Relaxed point defects in AlNSiC (Pmn21)

Each is one defect in a periodic cell, named by the atoms that it adds and removes. Nearby atoms may have rearranged, and its site needn't be the most stable one. Unless it was free, the lattice is the bulk crystal's, which may come from another functional.

One C vacancy (Al16C15N16Si16, charge -1, atomic moments summing to 0.5 μB), loosely relaxed in r2SCAN+rVV10:
63
Lattice="-6.1677 5.3409 5.0319 -6.1677 5.3409 -5.0319 -6.1677 -5.3409 5.0319" pbc="T T T"
Al -7.697 4.896 -2.5
C -9.23 2.294 -0.654
C -6.166 2.288 -0.677
C -3.104 2.289 -0.655
C -9.273 7.636 -0.673
N -7.681 4.89 -0.571
N -10.792 4.842 -0.527
Al -9.237 0.431 0.025
Al -6.171 0.431 0.047
Al -3.1 0.426 0.026
Si -10.8 3.099 -0.007
Si -4.646 3.15 -0.032
Si -7.685 3.151 -0.03
Al -9.238 5.793 0.034
Si -10.798 8.466 -0.034
Al -12.335 5.788 0.055
N -12.334 0.358 1.769
C -7.709 3.06 1.834
C -4.626 3.06 1.833
C -13.877 8.385 1.834
C -10.794 8.385 1.834
C -13.845 3.008 1.866
C -10.825 3.008 1.868
N -9.247 0.503 1.953
N -6.168 0.503 1.978
N -3.086 0.503 1.955
N -12.335 5.831 1.977
N -9.269 5.839 1.963
Al -10.803 -0.446 2.534
Si -12.338 2.007 2.518
Si -9.258 2.231 2.493
Si -6.167 2.244 2.484
Si -3.076 2.232 2.492
Al -7.693 4.926 2.482
Si -15.399 7.573 2.514
Si -12.335 7.57 2.488
Si -9.272 7.574 2.514
Al -7.722 -0.429 2.582
Al -4.614 -0.432 2.581
Al -13.865 4.855 2.562
Al -10.805 4.856 2.557
C -6.167 -3.047 4.35
C -9.224 2.293 4.36
C -6.166 2.288 4.353
N -16.941 4.839 4.412
N -7.728 4.84 4.413
N -10.811 -0.455 4.456
N -7.707 -0.501 4.505
N -13.855 4.804 4.484
N -10.819 4.795 4.487
Al -12.341 0.845 4.814
Al -6.167 -4.923 4.957
Si -7.705 -2.243 5.025
Si -7.701 3.124 4.997
Al -9.264 0.45 5.066
Si -13.884 3.063 5.085
Si -10.786 3.058 5.086
N -12.337 0.575 6.911
C -13.913 3.08 6.941
C -10.757 3.078 6.941
N -9.235 0.499 6.995
Al -10.811 -0.414 7.511
Si -12.335 2.255 7.515
